Relaxed surfaces of ZrSc3P4 (Cmmm)

Miller indices refer to the conventional cell with roughly a = 7.5 Å, b = 10.6 Å, c = 3.7 Å. A slab's termination, or an adsorbate's site, needn't be the most stable one. Unless it was free, the lattice is the bulk crystal's, which may come from another functional.

A (201) slab (16 P, 12 Sc and 4 Zr atoms), relaxed in RPBE:
32
Lattice="7.5535 0 0 0.0053 7.5535 0 0 0 23.0152" pbc="T T F"
P 0.005 0.005 7.415
P 3.762 0.006 7.4
P 0.009 3.762 7.4
P 3.764 3.762 7.384
Sc 5.658 1.887 7.625
Sc 1.891 5.657 7.625
Sc 5.664 5.66 7.616
Zr 1.886 1.884 7.694
P 1.889 1.887 10.214
P 5.666 1.886 10.2
Sc 3.787 3.784 10.151
Sc 7.548 3.782 10.155
P 1.89 5.664 10.2
P 5.666 5.662 10.181
Sc 3.787 7.546 10.155
Zr 7.546 7.54 10.182
P 0.006 0.006 12.834
P 3.782 0.003 12.815
P 0.006 3.782 12.815
P 3.783 3.781 12.802
Zr 5.685 5.681 12.833
Sc 1.885 1.884 12.864
Sc 5.677 1.886 12.86
Sc 1.89 5.676 12.86
Zr 3.786 3.783 15.321
Sc 0.007 0.007 15.399
Sc 3.781 0.011 15.391
Sc 0.013 3.781 15.391
P 1.907 1.906 15.631
P 5.663 1.906 15.616
P 1.91 5.662 15.616
P 5.667 5.663 15.601

A (201) slab with O added as an adsorbate (1 O, 16 P, 12 Sc and 4 Zr atoms), relaxed in RPBE with the first 16 atoms held:
33
Lattice="7.5535 0 0 0.0053 7.5535 0 0 0 23.0152" pbc="T T F"
P 3.762 0.006 6.15
P 0.009 3.762 6.15
P 3.764 3.762 6.134
P 0.005 0.005 6.165
Zr 1.886 1.884 6.444
Sc 5.658 1.887 6.375
Sc 1.891 5.657 6.375
Sc 5.664 5.66 6.366
P 5.666 1.886 8.95
Sc 3.787 3.784 8.901
Sc 7.548 3.782 8.905
P 1.89 5.664 8.95
P 5.666 5.662 8.931
Sc 3.787 7.546 8.905
Zr 7.546 7.54 8.932
P 1.889 1.887 8.964
P 3.778 3.764 11.531
P 3.77 0.013 11.554
Sc 1.87 1.886 11.617
Sc 5.694 1.882 11.598
P 0.006 3.787 11.595
Sc 1.883 5.672 11.588
Zr 5.667 5.678 11.584
P 0.01 7.551 11.613
Zr 3.836 3.683 14.045
Sc 3.813 0.118 14.118
Sc 0.005 3.878 14.208
Sc 0.005 7.472 14.22
P 5.508 5.67 14.265
P 1.871 1.917 14.424
P 5.724 1.906 14.388
P 2.131 5.67 14.418
O 0.662 5.662 15.261

A (201) slab with O added as an adsorbate (1 O, 16 P, 12 Sc and 4 Zr atoms), relaxed in RPBE with the first 16 atoms held:
33
Lattice="7.5535 0 0 0.0053 7.5535 0 0 0 23.0152" pbc="T T F"
P 3.762 0.006 6.15
P 0.009 3.762 6.15
P 3.764 3.762 6.134
P 0.005 0.005 6.165
Zr 1.886 1.884 6.444
Sc 5.658 1.887 6.375
Sc 1.891 5.657 6.375
Sc 5.664 5.66 6.366
P 5.666 1.886 8.95
Sc 3.787 3.784 8.901
Sc 7.548 3.782 8.905
P 1.89 5.664 8.95
P 5.666 5.662 8.931
Sc 3.787 7.546 8.905
Zr 7.546 7.54 8.932
P 1.889 1.887 8.964
P 0.007 0.011 11.572
Sc 1.896 1.883 11.62
Sc 5.654 1.88 11.602
P 0.011 3.766 11.555
P 3.781 3.778 11.578
Sc 1.905 5.671 11.585
Zr 5.691 5.672 11.591
P 3.781 7.55 11.595
Sc 7.489 0.104 14.123
Sc 7.494 3.665 14.116
Zr 3.766 3.857 14.137
Sc 3.758 7.456 14.211
P 5.792 5.65 14.27
P 1.916 1.901 14.426
P 5.563 1.899 14.383
P 1.666 5.655 14.363
O 3.093 5.646 15.296

A (201) slab with O added as an adsorbate (1 O, 16 P, 12 Sc and 4 Zr atoms), relaxed in RPBE with the first 16 atoms held:
33
Lattice="7.5535 0 0 0.0053 7.5535 0 0 0 23.0152" pbc="T T F"
P 3.762 0.006 6.15
P 0.009 3.762 6.15
P 3.764 3.762 6.134
P 0.005 0.005 6.165
Zr 1.886 1.884 6.444
Sc 5.658 1.887 6.375
Sc 1.891 5.657 6.375
Sc 5.664 5.66 6.366
P 5.666 1.886 8.95
Sc 3.787 3.784 8.901
Sc 7.548 3.782 8.905
P 1.89 5.664 8.95
P 5.666 5.662 8.931
Sc 3.787 7.546 8.905
Zr 7.546 7.54 8.932
P 1.889 1.887 8.964
Sc 1.911 1.91 11.645
P 3.785 3.783 11.576
P 7.554 3.779 11.581
Zr 5.643 5.639 11.616
P 3.784 7.552 11.581
P 7.557 7.552 11.565
Sc 5.648 1.908 11.653
Sc 1.912 5.647 11.653
Sc 0.01 0.01 14.177
Sc 3.773 0.009 14.197
Sc 0.012 3.773 14.197
P 1.867 1.866 14.338
P 5.699 5.695 14.294
P 5.701 1.858 14.354
P 1.862 5.7 14.354
Zr 3.781 3.779 14.842
O 3.801 3.798 16.606

A (010) slab (8 P, 6 Sc and 2 Zr atoms), relaxed in RPBE with the first 8 atoms held:
16
Lattice="3.7753 0 0 0 7.5617 0 0 0 23.011" pbc="T T F"
P 1.888 1.874 6.125
P 1.888 5.688 6.125
Zr 0 0 6.412
Sc 0 3.781 6.364
P 0 0 8.917
Sc 1.888 1.89 8.92
P 0 3.781 8.922
Sc 1.888 5.671 8.92
Sc 0 0 11.609
P 1.888 1.889 11.557
Zr 0 3.781 11.588
P 1.888 5.673 11.557
Sc 1.888 1.88 14.135
Sc 1.888 5.682 14.135
P 0 0 14.349
P 0 3.781 14.314

A (010) slab with O added as an adsorbate (1 O, 16 P, 12 Sc and 4 Zr atoms), relaxed in RPBE with the first 16 atoms held:
33
Lattice="7.5507 0 0 0 7.5617 0 0 0 23.011" pbc="T T F"
P 1.888 1.874 6.125
P 5.663 1.874 6.125
P 1.888 5.688 6.125
P 5.663 5.688 6.125
Zr 0 0 6.412
Zr 3.775 0 6.412
Sc 0 3.781 6.364
Sc 3.775 3.781 6.364
P 0 0 8.917
P 3.775 0 8.917
Sc 1.888 1.89 8.92
Sc 5.663 1.89 8.92
P 0 3.781 8.922
P 3.775 3.781 8.922
Sc 1.888 5.671 8.92
Sc 5.663 5.671 8.92
P 5.657 1.875 11.545
P 5.657 5.687 11.545
Sc 0.02 0 11.602
Sc 3.764 0 11.618
P 1.89 1.893 11.586
Zr 3.765 3.781 11.553
Zr 7.533 3.781 11.602
P 1.89 5.669 11.586
Sc 5.734 1.767 14.115
Sc 5.734 5.795 14.115
Sc 1.915 1.984 14.209
P 7.413 3.781 14.232
Sc 1.915 5.577 14.209
P 4.022 3.781 14.335
P 0.096 0 14.375
P 3.76 0 14.377
O 2.584 3.781 15.246

A (010) slab with O added as an adsorbate (1 O, 16 P, 12 Sc and 4 Zr atoms), relaxed in RPBE with the first 16 atoms held:
33
Lattice="7.5507 0 0 0 7.5617 0 0 0 23.011" pbc="T T F"
P 0 0 6.155
P 3.775 0 6.155
P 0 3.781 6.187
P 3.775 3.781 6.187
Sc 1.888 1.878 6.353
Sc 5.663 1.878 6.353
Sc 1.888 5.684 6.353
Sc 5.663 5.684 6.353
Sc 0 0 8.922
Sc 3.775 0 8.922
P 1.888 1.891 8.922
P 5.663 1.891 8.922
Zr 0 3.781 8.922
Zr 3.775 3.781 8.922
P 1.888 5.671 8.922
P 5.663 5.671 8.922
P 3.786 0.007 11.539
P 7.54 0.007 11.539
Sc 1.888 1.91 11.584
Sc 5.663 1.919 11.594
P 0.004 3.78 11.603
P 3.771 3.78 11.603
Sc 5.663 5.641 11.581
Sc 1.888 5.665 11.579
Zr 3.858 7.525 14.044
Zr 7.468 7.524 14.044
Sc 0.094 3.795 14.21
Sc 3.682 3.794 14.21
P 1.888 5.815 14.264
P 1.888 1.666 14.41
P 5.663 1.894 14.413
P 5.663 5.629 14.39
O 1.888 3.11 15.284

A (010) slab with O added as an adsorbate (1 O, 16 P, 12 Sc and 4 Zr atoms), relaxed in RPBE with the first 16 atoms held:
33
Lattice="7.5507 0 0 0 7.5617 0 0 0 23.011" pbc="T T F"
P 0 0 6.155
P 3.775 0 6.155
P 0 3.781 6.187
P 3.775 3.781 6.187
Sc 1.888 1.878 6.353
Sc 5.663 1.878 6.353
Sc 1.888 5.684 6.353
Sc 5.663 5.684 6.353
Sc 0 0 8.922
Sc 3.775 0 8.922
P 1.888 1.891 8.922
P 5.663 1.891 8.922
Zr 0 3.781 8.922
Zr 3.775 3.781 8.922
P 1.888 5.671 8.922
P 5.663 5.671 8.922
P 0 0 11.569
P 3.775 0 11.574
Sc 1.858 1.872 11.613
Sc 5.693 1.872 11.613
P 0 3.781 11.59
P 3.775 3.781 11.552
Sc 1.858 5.689 11.613
Sc 5.693 5.689 11.613
Zr 3.775 0 14.114
Sc 0 3.781 14.194
Sc 3.775 3.781 14.151
P 1.928 1.907 14.342
P 5.623 1.907 14.342
P 1.928 5.655 14.342
P 5.623 5.655 14.342
Zr 0 0 14.827
O 0 0 16.592
